Relaxed surfaces of Sb5Cr3O16 (C2/c)

Miller indices refer to the conventional cell with roughly a = 42.3 Å, b = 4.7 Å, c = 5.5 Å, beta = 89.2°. A slab's termination, or an adsorbate's site, needn't be the most stable one. Unless it was free, the lattice is the bulk crystal's, which may come from another functional.

A (100) slab (6 Cr, 32 O and 10 Sb atoms), relaxed in r2SCAN+U:
48
Lattice="4.6647 0 0 0 5.5435 0 0 0 35.4404" pbc="T T F"
Sb 3.399 3.989 7.628
O 2.71 2.316 8.334
O 1.998 5.041 8.382
O 0.151 1.005 9.368
O 4.439 3.826 9.353
Sb 3.5 2.199 10.141
Sb 1.134 5.089 10.138
O 2.543 0.66 10.929
O 2.067 3.429 10.858
O 4.376 2.14 11.889
O 0.254 4.889 11.876
Cr 1.168 3.297 12.645
Cr 3.492 0.523 12.677
O 2.054 1.688 13.453
O 2.606 4.46 13.451
O 4.403 0.411 14.427
O 0.261 3.185 14.419
Sb 1.165 1.585 15.191
Sb 3.498 4.351 15.191
O 2.592 2.752 15.959
O 2.073 5.525 15.957
O 0.278 1.477 16.932
O 4.387 4.248 16.931
Cr 3.499 2.639 17.72
Cr 1.166 5.411 17.72
O 2.61 1.03 18.509
O 2.054 3.801 18.509
O 4.405 2.526 19.481
O 0.26 5.296 19.483
Sb 3.499 0.927 20.25
Sb 1.168 3.693 20.249
O 2.071 2.093 21.021
O 2.594 4.867 21.014
O 4.391 0.818 21.989
O 0.278 3.59 21.987
Cr 1.164 1.981 22.795
Cr 3.505 4.756 22.763
O 2.078 0.389 23.564
O 2.621 3.138 23.552
O 4.454 4.618 24.512
O 0.266 1.849 24.582
Sb 1.198 0.189 25.302
Sb 3.497 3.079 25.299
O 2.558 1.452 26.087
O 2.181 4.273 26.072
O 0.334 0.237 27.059
O 4.287 2.962 27.106
Sb 3.598 1.289 27.812

A (51-1) slab (24 Cr, 128 O and 40 Sb atoms), relaxed in r2SCAN+U:
192
Lattice="7.245 0 0 0.0604 23.0318 0 0 0 26.8435" pbc="T T F"
O 6.849 16.059 6.957
O 1.234 20.147 7.06
O 0.126 22.98 7.098
O 5.938 2.547 7.21
O 4.616 5.298 7.2
O 2.027 10.702 7.222
O 0.76 13.299 7.183
O 3.335 7.96 7.275
Sb 5.982 17.495 7.989
O 4.26 16.556 8.059
O 3.794 19.663 8.106
Sb 2.056 18.794 8.178
O 6.115 20.679 8.225
Sb 5.261 3.919 8.336
Sb 0.185 14.733 8.253
Sb 0.624 21.576 8.253
O 4.721 0.308 8.362
Cr 6.579 1.182 8.364
O 1.177 2.012 8.43
O 3.414 3.005 8.392
O 2.129 5.752 8.449
Cr 3.985 6.592 8.437
Sb 2.689 9.357 8.386
O 4.568 10.197 8.441
Cr 1.419 12.007 8.437
O 3.279 12.887 8.38
O 5.51 13.972 8.38
O 1.952 15.584 8.446
O 2.581 22.246 8.398
O 7.147 4.731 8.458
O 5.835 7.461 8.464
O 0.825 8.474 8.473
O 6.808 11.196 8.471
Cr 2.946 1.117 8.637
Sb 1.668 3.876 8.646
Sb 3.677 14.786 8.575
Sb 4.415 21.435 8.571
Cr 0.355 6.605 8.71
Sb 6.315 9.334 8.688
Cr 5.044 12.08 8.676
O 6.753 16.338 9.496
O 1.318 20.032 9.631
O 5.897 2.52 9.731
O 0.061 22.766 9.712
O 4.634 5.17 9.766
O 3.326 7.994 9.795
O 2.071 10.643 9.795
O 0.689 13.483 9.772
O 2.956 1.097 10.537
O 3.807 14.802 10.481
O 5.596 18.537 10.515
O 4.391 21.334 10.497
O 1.673 3.83 10.575
O 0.333 6.606 10.608
O 6.285 9.318 10.619
O 4.961 12.043 10.573
Sb 6.422 16.952 11.501
O 0.92 18.013 11.602
O 3.183 19.169 11.634
O 5.44 0.536 11.732
O 0.503 1.595 11.743
Sb 5.927 2.438 11.677
Cr 4.624 5.183 11.73
Sb 3.311 7.952 11.745
Sb 0.644 13.462 11.748
Sb 1.42 19.959 11.672
O 6.831 20.741 11.709
O 1.874 21.856 11.707
Cr 0.059 22.696 11.677
O 4.108 3.261 11.788
O 6.432 4.329 11.792
O 2.814 6.053 11.797
O 5.133 7.111 11.812
O 1.491 8.78 11.833
Cr 2.013 10.704 11.77
O 0.202 11.54 11.777
O 2.514 12.661 11.773
Sb 4.335 13.454 11.816
O 1.146 15.384 11.826
Sb 2.704 16.603 11.848
Sb 5.004 19.898 11.808
Cr 3.699 22.688 11.792
Sb 2.312 2.422 11.861
Cr 0.998 5.183 11.864
Sb 6.938 7.944 11.926
O 3.816 9.84 11.859
Cr 5.625 10.697 11.893
O 6.108 14.215 11.855
O 3.718 14.92 13.009
O 4.363 21.295 13.021
O 2.957 1.011 13.069
O 1.651 3.777 13.083
O 0.334 6.536 13.138
O 6.278 9.307 13.142
O 5.574 18.548 13.103
O 4.921 12.08 13.153
O 5.918 2.403 13.705
O 0.738 13.423 13.74
O 1.391 19.891 13.69
O 7.279 22.664 13.701
O 4.601 5.162 13.76
O 3.294 7.929 13.775
O 1.949 10.676 13.822
O 2.594 17.051 13.835
Sb 6.559 0.995 14.918
O 4.761 0.16 15.01
O 1.119 1.828 15.032
O 3.438 2.887 15.047
Cr 5.254 3.756 14.98
Sb 3.94 6.517 14.982
Sb 1.307 12.073 15.036
Sb 3.608 15.368 14.995
O 5.166 16.587 15.018
O 0.204 17.756 14.989
Sb 1.977 18.517 15.027
Cr 0.687 21.274 14.95
O 2.496 22.131 14.985
Sb 2.94 0.987 15.099
Cr 1.627 3.756 15.114
O 7.064 4.61 15.051
O 2.143 5.678 15.056
O 5.749 7.344 15.1
O 0.811 8.403 15.112
Cr 2.613 9.283 15.051
O 4.438 10.115 15.136
O 6.726 11.23 15.134
Sb 5.668 18.509 15.096
O 3.798 19.31 15.07
O 6.11 20.43 15.067
Cr 4.299 21.266 15.074
Sb 0.324 6.501 15.166
Cr 6.252 9.275 15.167
Sb 4.891 12.011 15.171
O 3.129 12.802 15.209
O 5.392 13.958 15.242
Sb 7.134 15.019 15.342
O 5.919 2.334 16.236
O 7.272 22.653 16.225
O 4.579 5.109 16.269
O 3.295 7.842 16.307
O 1.921 10.637 16.347
O 0.716 13.434 16.329
O 1.351 19.928 16.27
O 2.505 17.169 16.362
O 2.925 0.946 17.049
O 4.241 21.328 17.048
O 1.617 3.769 17.078
O 0.354 6.419 17.113
O 6.251 9.204 17.132
O 5.623 18.488 17.072
O 4.994 11.939 17.213
O 6.804 15.633 17.347
Cr 5.897 2.335 18.134
Sb 4.584 5.063 18.198
Cr 3.305 7.823 18.207
Cr 1.268 19.891 18.168
Sb 7.242 22.637 18.155
Sb 1.897 10.536 18.272
Sb 2.635 17.185 18.268
O 5.426 0.465 18.37
O 0.417 1.478 18.379
Cr 2.267 2.347 18.407
O 4.123 3.187 18.394
O 6.35 4.209 18.385
O 5.074 6.927 18.413
O 3.731 9.725 18.445
O 4.36 16.387 18.397
Cr 4.893 19.964 18.406
O 6.749 20.775 18.373
O 1.743 21.773 18.402
Sb 0.991 5.02 18.507
O 2.837 5.934 18.451
Cr 6.918 7.757 18.48
O 1.531 8.631 18.481
O 0.801 17.998 18.463
O 3.033 19.084 18.464
Sb 3.623 22.614 18.457
Sb 5.687 10.395 18.591
O 0.197 11.292 18.619
Sb 6.127 17.238 18.591
O 2.518 12.308 18.738
Sb 4.256 13.177 18.665
O 2.052 15.414 18.784
Sb 0.33 14.476 18.855
O 2.916 0.979 19.568
O 1.635 3.642 19.643
O 0.313 6.392 19.633
O 4.285 21.268 19.621
O 6.186 8.991 19.746
O 5.552 18.672 19.661
O 5.078 11.823 19.784
O 6.708 15.912 19.886

A (31-1) slab (18 Cr, 96 O and 30 Sb atoms), relaxed in r2SCAN+U with the first 62 atoms held:
144
Lattice="7.245 0 0 -2.943 21.8697 0 0 0 26.7743" pbc="T T F"
Sb 0.133 0.968 11.216
O 1.905 0.169 11.314
Sb 3.703 0.952 11.277
O 0.434 7.937 11.395
O 3.949 20.881 11.423
O 2.037 12.129 11.484
Sb 2.323 19.644 11.551
O 1.738 5.233 11.837
Sb -1.491 19.587 11.77
O 3.341 9.425 11.926
O 4.128 18.351 11.898
Sb 0.072 16.409 12.044
O 1.87 17.192 12.007
Sb 3.642 16.393 12.105
O -1.751 15.621 12.22
O 3.068 2.516 12.262
O 4.673 6.676 12.343
O 3.2 14.506 12.357
Cr 1.378 13.682 12.532
Cr 5.009 13.684 12.522
O -0.435 12.829 12.684
O 1.355 21.67 12.727
O 5.964 3.971 12.786
O 4.51 11.784 12.807
Sb -0.928 10.957 12.958
Sb 2.696 10.957 12.956
O 0.881 10.132 13.098
O -0.53 18.04 13.087
O 0.081 1.193 13.197
O 5.826 9.084 13.233
Cr 0.386 8.23 13.387
Cr 4.008 8.23 13.387
O 2.19 7.376 13.541
O 0.69 15.266 13.577
O -0.109 6.328 13.676
O -1.642 20.29 13.687
Sb 1.7 5.503 13.817
Sb 5.321 5.502 13.818
O 3.507 4.676 13.967
O 2.053 12.489 13.988
O 3.719 16.66 14.047
O 1.207 3.63 14.091
Cr 6.639 2.778 14.242
Cr 3.008 2.775 14.253
O 4.817 1.954 14.417
O 3.344 9.784 14.431
O 4.949 13.944 14.512
O 2.523 0.839 14.555
Sb 0.699 0.051 14.73
Sb 4.375 0.067 14.669
O 4.676 7.035 14.848
O 3.203 21.137 14.767
O -0.966 11.227 14.938
O 0.946 19.979 14.877
Sb -0.68 18.743 15.004
Sb 2.751 18.685 15.224
O 5.979 4.331 15.29
O 0.337 8.523 15.38
O 1.124 17.449 15.351
Sb 4.314 15.507 15.497
O -1.133 16.291 15.46
Sb 0.638 15.492 15.558
O 2.57 18.424 7.132
O 3.743 15.595 7.599
O 5.05 12.987 8.021
Sb 1.784 19.982 8.102
O 0.07 19.053 8.197
O -2.263 18.04 8.41
O -0.888 10.27 8.504
Sb 3.214 17.188 8.46
O 1.28 16.439 8.678
Sb -0.541 17.309 8.708
O -0.944 15.377 8.791
O 0.405 7.56 8.884
Cr 4.446 14.483 9.001
O 2.584 13.676 9.129
O 0.344 12.682 9.229
Cr 0.809 14.597 9.17
O 1.748 4.846 9.355
Sb -1.527 11.833 9.389
O 3.848 10.957 9.557
Sb 2.092 11.851 9.564
O 2.581 18.887 9.634
O 1.624 9.953 9.68
O 3.152 2.095 9.8
Cr -0.224 9.08 9.853
O 5.165 8.241 9.969
Cr 3.387 9.135 10.045
O 2.947 7.235 10.124
O 3.73 16.154 10.133
Sb 1.074 6.399 10.251
O 1.416 21.158 10.289
O 6.462 5.504 10.417
Sb 4.706 6.405 10.423
O 4.245 4.509 10.535
O 5.089 13.335 10.552
O -0.493 17.56 10.605
Cr 2.417 3.629 10.687
O 0.543 2.822 10.771
Cr 6.002 3.679 10.904
O 5.588 1.737 10.987
O -0.893 10.692 10.99
O 0.719 14.825 11.059
O 0.053 1.635 15.716
O 1.665 5.768 15.784
O 2.428 14.723 15.787
Cr 2.015 12.781 15.87
O 0.229 13.638 16.004
Cr -1.645 12.831 16.088
O 2.927 3.125 16.222
O 3.771 11.951 16.24
O -1.679 20.77 16.169
Sb 3.311 10.055 16.351
O 1.554 10.956 16.357
Sb -0.303 10.061 16.524
O 3.658 17.172 16.485
O 4.286 0.306 16.641
O 5.07 9.225 16.65
Cr 4.63 7.325 16.729
O 2.851 8.219 16.806
Cr 0.995 7.38 16.921
O 4.865 14.364 16.974
O -0.852 6.507 17.094
O 2.492 19.442 17.141
Sb 5.925 4.609 17.21
O 4.169 5.503 17.217
Sb 2.299 4.627 17.386
O -0.976 11.614 17.419
O 0.427 3.778 17.545
Cr -0.037 1.862 17.605
O 5.433 2.784 17.645
Cr 3.571 1.977 17.774
O 0.366 8.9 17.89
O 1.715 1.083 17.984
O 6.736 0.021 18.096
Sb -1.63 21.021 18.067
O 1.659 6.19 18.27
Sb 1.86 21.142 18.314
O 0.092 20.289 18.364
O -2.241 19.276 18.578
Sb 3.29 18.348 18.672
O 2.966 3.473 18.753
O 4.274 0.865 19.175
O 2.504 19.905 19.643

A (110) slab (18 Cr, 96 O and 30 Sb atoms, net moment 2 μB), relaxed in r2SCAN+U with the first 70 atoms held:
144
Lattice="5.5435 0 0 -0.2654 21.2886 0 0 0 29.3948" pbc="T T F"
Sb 3.694 12.904 11.399
O 0.156 19.836 11.354
O 1.682 6.045 11.528
O 2.35 0.862 11.609
Cr 1.978 15.418 11.668
O 0.66 3.419 11.777
O -0.022 8.533 11.822
Sb 0.232 17.913 11.992
O 4.454 5.983 12.095
O 3.795 11.075 12.084
Sb 3.892 20.922 12.132
O 2.75 8.475 12.351
O 2.083 13.563 12.37
O 1.024 11.012 12.648
O 0.358 16.07 12.63
Sb 2.274 2.6 12.65
Cr 0.528 5.105 12.878
O 4.855 13.503 12.912
O 4.229 18.557 12.982
Sb 4.356 7.618 13.163
O 3.13 16.007 13.204
Cr 2.639 10.133 13.439
O 1.457 18.511 13.402
O 3.821 1.756 13.476
O 2.148 4.26 13.674
Sb 0.923 12.648 13.715
O 1.049 1.709 13.897
O 0.423 6.763 13.967
Cr 4.75 15.161 14
O 4.92 4.196 14.249
O 4.254 9.254 14.23
Sb 3.004 17.667 14.228
O 3.195 6.704 14.509
O 2.528 11.791 14.528
Sb 1.12 20.633 14.746
O 1.483 9.192 14.794
O 0.824 14.284 14.783
Sb 5.046 2.353 14.887
O 5.3 11.733 15.056
O 4.618 16.848 15.102
Cr 3.3 4.848 15.21
O 3.596 14.221 15.35
O 2.928 19.405 15.269
O 5.122 0.43 15.525
Sb 1.584 7.363 15.479
O 1.846 16.793 15.597
Cr 5.411 9.878 15.757
O 3.432 2.962 15.918
Sb 3.694 12.393 16.036
O 0.156 19.325 15.99
O 2.35 0.351 16.245
O 1.682 5.534 16.165
Cr 1.978 14.907 16.305
O 0.66 2.908 16.413
O -0.022 8.022 16.459
Sb 0.232 17.402 16.628
O 4.454 5.472 16.732
O 3.795 10.563 16.721
Sb 3.892 20.41 16.769
O 2.75 7.964 16.987
O 2.083 13.052 17.006
Sb 2.274 2.089 17.287
O 1.024 10.501 17.285
O 0.358 15.559 17.266
Cr 0.528 4.594 17.515
O 4.855 12.992 17.548
O 4.229 18.046 17.618
Sb 4.356 7.107 17.8
O 3.13 15.496 17.841
O 1.457 18 18.039
O 0.535 4.728 7.087
O 4.499 6.625 7.528
O 2.829 9.159 7.683
Sb 2.295 3.268 7.977
O 1.205 11.636 7.961
O 4.972 14.131 8.222
Cr 0.334 5.627 8.415
O 3.339 16.571 8.489
Sb 4.224 8.192 8.556
O 1.567 19.063 8.724
O 3.79 2.325 8.812
Cr 2.569 10.63 8.876
O 1.004 2.345 9.12
O 2.082 4.929 9.079
Sb 0.845 13.155 9.067
O 0.513 7.394 9.244
Cr 4.721 15.604 9.411
O 4.88 4.73 9.61
O 4.332 9.861 9.584
Sb 2.926 18.085 9.575
O 2.584 12.388 9.853
O 3.23 7.263 9.959
Sb 1.241 20.933 9.988
O 0.921 14.846 10.101
Sb 5.026 2.757 10.242
O 1.513 9.743 10.212
O 4.681 17.433 10.389
O 5.327 12.257 10.453
Cr 3.268 5.369 10.611
O 3.023 19.91 10.577
O 3.639 14.76 10.747
O 5.104 0.915 10.882
Sb 1.579 7.883 10.864
O 1.862 17.272 10.985
Cr -0.122 10.407 11.152
O 3.443 3.503 11.28
O 3.811 1.24 18.13
Cr 2.644 9.627 18.068
O 2.196 3.794 18.274
Sb 0.916 12.137 18.352
O 0.447 6.266 18.576
Cr 4.751 14.655 18.618
O 1.087 1.313 18.665
O 4.298 8.788 18.821
O 4.994 3.72 18.895
Sb 2.995 17.173 18.874
O 2.551 11.29 19.132
O 3.256 6.266 19.193
O 0.867 13.807 19.381
O 1.576 8.719 19.465
Sb 4.959 1.826 19.571
O 5.362 11.277 19.739
O 4.636 16.3 19.694
Cr 3.286 4.317 19.776
Sb 1.336 20.243 19.782
O 3.695 13.737 20.021
O 3.129 18.821 19.984
Sb 1.512 6.837 20.128
Cr 5.372 9.325 20.32
O 1.9 16.326 20.304
O 5.289 0.029 20.411
O 3.624 2.648 20.681
Sb 3.626 11.859 20.678
O 0.327 18.775 20.762
O 1.893 5.124 20.882
Cr 1.955 14.341 20.87
O 0.09 7.62 21.153
Sb 0.144 16.804 21.251
O 3.992 10.133 21.42
O 2.298 20.774 21.363
O 2.211 12.64 21.711
Sb 4.007 19.654 21.652
O 0.572 15.095 21.987
O 4.29 17.532 22.306

A (40-1) slab (18 Cr, 96 O and 30 Sb atoms, net moment 1.3 μB), relaxed in r2SCAN+U with the first 74 atoms held:
144
Lattice="4.6647 0 0 2.3324 24.0133 0 0 0 30.1881" pbc="T T F"
O 1.97 13.018 11.395
O 2.582 7.514 11.474
Cr 5.831 23.8 11.574
O 2.083 16.073 11.674
O 2.695 10.568 11.753
Sb 3.5 2.828 11.89
O 4.453 14.597 12.025
O 2.047 19.177 11.995
Cr 3.492 5.867 12.207
O 4.376 17.6 12.312
O 6.731 22.19 12.312
O 4.381 1.244 12.625
Sb 3.54 8.909 12.556
O 4.392 20.636 12.64
Sb 3.35 12.448 12.795
O 4.392 4.26 12.95
Sb 3.54 15.987 13.034
O 4.381 23.653 12.965
O 2.067 2.707 13.278
O 4.376 7.297 13.278
Cr 3.492 19.03 13.383
O 2.047 5.72 13.595
O 4.453 10.3 13.565
Sb 3.5 22.069 13.7
O 2.695 14.329 13.837
O 2.083 8.824 13.916
Cr 1.166 1.097 14.016
O 2.582 17.383 14.116
O 1.97 11.878 14.195
Sb 1.165 4.138 14.333
O 2.618 20.487 14.437
O 4.876 15.907 14.467
Cr 1.173 7.178 14.649
O 4.954 18.91 14.754
O 2.598 23.501 14.754
Sb 1.125 10.22 14.999
O 0.284 2.554 15.068
O 4.937 21.947 15.083
Sb 5.979 13.759 15.237
O 2.616 0.95 15.407
O 4.937 5.571 15.392
Sb 5.79 17.298 15.476
O 2.598 4.017 15.721
O 4.954 8.608 15.721
Cr 5.838 20.34 15.826
O 2.618 7.03 16.038
O 4.876 11.61 16.008
Sb 5.83 23.379 16.142
O 1.97 15.639 16.28
O 2.582 10.134 16.359
Cr 3.499 2.407 16.459
O 2.695 13.189 16.637
O 2.083 18.694 16.559
Sb 3.5 5.448 16.775
O 4.453 17.217 16.91
O 6.712 21.798 16.879
Cr 3.492 8.488 17.092
O 4.399 0.798 17.197
O 4.376 20.22 17.197
Sb 3.54 11.53 17.441
O 4.381 3.865 17.51
O 4.392 23.257 17.525
Sb 3.35 15.069 17.68
O 2.049 2.26 17.85
O 4.392 6.881 17.835
Sb 3.54 18.608 17.919
O 2.067 5.327 18.163
O 4.376 9.918 18.163
Cr 3.492 21.65 18.268
O 2.047 8.341 18.48
O 4.453 12.921 18.45
Sb 1.167 0.676 18.585
O 2.695 16.949 18.722
O 2.083 11.445 18.801
O 4.476 11.709 7.327
O 4.151 14.883 7.36
O 4.208 17.961 7.673
Sb 3.369 9.838 7.794
O 4.165 21.048 8.018
Sb 3.665 13.233 8.214
O 1.888 0.089 8.321
O 4.641 8.48 8.484
Cr 3.555 16.362 8.536
O 1.83 3.172 8.676
Sb 3.575 19.39 8.792
O 2.553 11.7 8.878
O 1.878 6.174 8.974
O 2.497 14.707 9.171
Cr 3.563 22.501 9.17
Sb 1.232 1.51 9.435
O 2.225 9.303 9.468
O 2.521 17.857 9.501
O 4.821 13.26 9.712
Cr 1.25 4.637 9.838
O 2.514 20.865 9.812
O 4.939 16.267 9.87
Sb 1.098 7.667 9.96
O 2.505 23.979 10.13
O 4.912 19.313 10.223
O 4.83 2.973 10.446
Sb 1.302 10.999 10.351
O 4.92 22.345 10.533
Sb 5.819 14.645 10.614
O 4.838 6.023 10.744
O 2.559 1.396 10.875
Cr 5.835 17.71 10.939
O 2.565 4.413 11.176
O 4.959 8.976 11.192
Sb 5.839 20.749 11.254
Cr 1.158 3.696 18.89
O 2.539 20.054 18.913
O 1.958 14.471 19.034
Sb 1.167 6.744 19.183
O 2.571 23.117 19.307
O 4.795 18.623 19.444
Cr 1.176 9.79 19.501
O 0.221 2.112 19.599
O 4.823 21.54 19.705
O 4.913 5.163 19.928
Sb 5.842 12.906 19.855
O 2.491 0.567 20.041
O 4.894 8.167 20.195
O 2.499 3.523 20.347
Sb 5.889 19.996 20.345
Sb 6.146 16.683 20.388
O 2.493 6.603 20.649
O 5 11.196 20.63
Cr 5.884 22.952 20.669
Sb 3.566 1.987 21.042
O 2.506 9.593 21.043
O 2.711 12.625 21.092
O 1.972 18.457 21.235
Cr 3.562 4.944 21.284
O 5.09 13.991 21.287
O 2.958 15.819 21.405
O 6.541 21.377 21.507
Sb 3.592 7.969 21.632
O 4.173 0.366 21.841
Cr 3.661 10.903 21.827
O 4.226 3.407 22.156
Sb 3.39 14.153 22.275
O 4.186 6.366 22.456
O 4.397 9.379 22.626
O 3.703 11.725 23.194

A (301) slab (24 Cr, 128 O and 40 Sb atoms), relaxed in r2SCAN+U:
192
Lattice="4.6647 0 0 0 45.2797 0 0 0 24.2869" pbc="T T F"
O 0.231 20.581 6.423
O 2.099 43.221 6.422
O 2.101 18.32 7.265
O 0.231 40.961 7.265
O 2.517 15.596 7.389
O 4.48 38.237 7.389
O 2.498 10.178 7.545
O 1.869 12.858 7.492
O 4.499 32.818 7.545
O 0.463 35.499 7.492
O 1.851 7.434 7.649
O 0.481 30.075 7.649
O 1.682 2.063 7.68
O 2.493 4.734 7.725
O 0.65 24.704 7.68
O 4.505 27.375 7.724
Sb 1.056 19.785 7.827
Sb 1.276 42.426 7.827
Sb 1.227 14.478 8.238
Cr 3.262 17.133 8.163
Sb 1.106 37.118 8.238
Cr 3.734 39.773 8.163
Sb 2.997 0.719 8.258
Cr 3.217 11.723 8.322
Sb 4.001 23.359 8.258
Cr 3.78 34.364 8.322
Sb 1.206 9.055 8.395
Sb 1.127 31.695 8.395
Cr 3.2 6.312 8.492
Cr 3.797 28.952 8.492
Sb 1.154 3.687 8.584
Sb 1.179 26.328 8.584
O 0.675 21.91 8.718
O 1.659 44.549 8.718
O 4.339 18.775 8.839
O 2.658 41.416 8.839
O 4.267 13.392 8.944
O 0.182 16.042 8.874
O 2.73 36.032 8.944
O 2.15 38.682 8.874
O 0.164 10.623 9.032
O 2.168 33.264 9.032
O 4.244 7.973 9.1
O 2.753 30.613 9.1
O 0.157 5.256 9.212
O 2.176 27.896 9.212
O 4.297 2.572 9.274
O 2.699 25.212 9.274
O 2.045 20.114 9.592
O 0.287 42.754 9.592
O 2.517 17.363 9.91
O 4.48 40.003 9.91
O 2.541 11.922 10.097
O 1.938 14.621 10.067
O 4.456 34.563 10.096
O 0.394 37.262 10.067
O 1.932 9.172 10.218
O 0.4 31.812 10.217
O 2.645 0.974 10.284
O 2.535 6.483 10.266
O 4.352 23.614 10.285
O 4.462 29.123 10.266
O 1.947 3.698 10.371
O 0.386 26.338 10.371
Sb 3.401 18.997 10.585
Sb 3.596 41.637 10.585
Cr 1.041 16.277 10.694
Sb 1.148 21.814 10.66
Cr 1.292 38.917 10.694
Sb 1.185 44.455 10.66
Sb 3.456 13.549 10.752
Sb 3.541 36.189 10.752
Sb 3.455 8.105 10.924
Cr 1.047 10.815 10.854
Sb 3.543 30.745 10.924
Cr 1.286 33.455 10.853
Cr 1.049 5.36 11.043
Cr 1.284 28.001 11.043
Sb 3.481 2.606 11.093
O 4.27 20.678 11.118
Sb 3.516 25.247 11.093
O 2.727 43.319 11.119
O 0.161 17.913 11.442
O 2.171 40.554 11.442
O 4.269 15.162 11.488
O 2.728 37.803 11.488
O 0.222 12.455 11.571
O 2.11 35.095 11.571
O 0.225 7.008 11.735
O 4.267 9.717 11.655
O 2.108 29.649 11.735
O 2.73 32.358 11.655
O 4.266 4.251 11.814
O 2.731 26.891 11.814
O 0.105 1.472 12.016
O 2.228 24.112 12.016
O 2.437 19.197 12.27
O 4.56 41.837 12.271
O 1.934 16.418 12.472
O 0.398 39.058 12.472
O 1.935 10.951 12.632
O 2.557 13.66 12.552
O 0.398 33.591 12.632
O 4.44 36.301 12.552
O 2.554 8.213 12.716
O 4.443 30.854 12.715
O 2.494 2.755 12.845
O 1.937 5.506 12.799
O 4.503 25.396 12.845
O 0.396 28.146 12.799
Cr 3.381 15.308 13.244
Sb 1.149 18.062 13.194
O 0.395 22.63 13.169
Cr 3.616 37.948 13.243
Sb 1.184 40.702 13.194
O 1.938 45.27 13.168
Cr 3.379 9.853 13.433
Sb 1.122 12.564 13.363
Cr 3.618 32.494 13.433
Sb 1.21 35.204 13.363
Sb 1.124 7.12 13.535
Sb 1.208 29.76 13.535
Cr 3.373 4.392 13.593
Sb 3.516 21.494 13.627
Cr 3.624 27.032 13.593
Sb 3.48 44.133 13.627
Sb 1.069 1.671 13.701
Sb 1.264 24.312 13.702
O 4.279 16.97 13.916
O 2.718 39.611 13.916
O 0.202 14.186 14.021
O 0.313 19.695 14.002
O 2.13 36.826 14.021
O 2.02 42.335 14.002
O 4.265 11.496 14.069
O 2.732 34.137 14.069
O 4.271 6.047 14.22
O 0.208 8.746 14.19
O 2.727 28.688 14.219
O 2.124 31.386 14.19
O 0.185 3.305 14.376
O 2.148 25.946 14.377
O 4.378 0.554 14.695
O 2.62 23.195 14.695
O 1.965 18.097 15.013
O 0.367 40.737 15.013
O 2.489 15.413 15.075
O 4.508 38.053 15.075
O 1.911 12.695 15.187
O 0.421 35.336 15.187
O 1.935 7.277 15.343
O 2.496 10.045 15.255
O 0.398 29.917 15.343
O 4.501 32.686 15.255
O 2.007 1.893 15.448
O 2.515 4.626 15.413
O 0.326 24.533 15.448
O 4.482 27.267 15.413
O 3.989 21.399 15.569
O 3.006 44.039 15.568
Sb 3.486 16.981 15.703
Sb 3.511 39.621 15.703
Cr 0.868 14.357 15.795
Cr 1.465 36.997 15.795
Sb 3.538 11.613 15.892
Sb 3.459 34.254 15.892
Sb 3.559 6.19 16.049
Cr 0.885 8.945 15.965
Sb 0.664 19.95 16.028
Sb 3.438 28.831 16.048
Cr 1.448 31.586 15.964
Sb 1.668 42.59 16.029
Cr 0.93 3.535 16.124
Cr 1.402 26.176 16.124
Sb 3.389 0.883 16.459
Sb 3.609 23.524 16.46
O 4.183 13.234 16.638
O 0.16 15.934 16.562
O 4.015 18.605 16.607
O 2.814 35.875 16.638
O 2.172 38.575 16.562
O 2.982 41.245 16.607
O 0.165 10.49 16.742
O 2.167 33.131 16.742
O 4.202 7.81 16.795
O 2.796 30.45 16.795
O 0.185 5.072 16.897
O 2.148 27.712 16.898
O 4.434 2.348 17.022
O 2.563 24.989 17.022
O 2.565 0.087 17.865
O 4.434 22.728 17.864
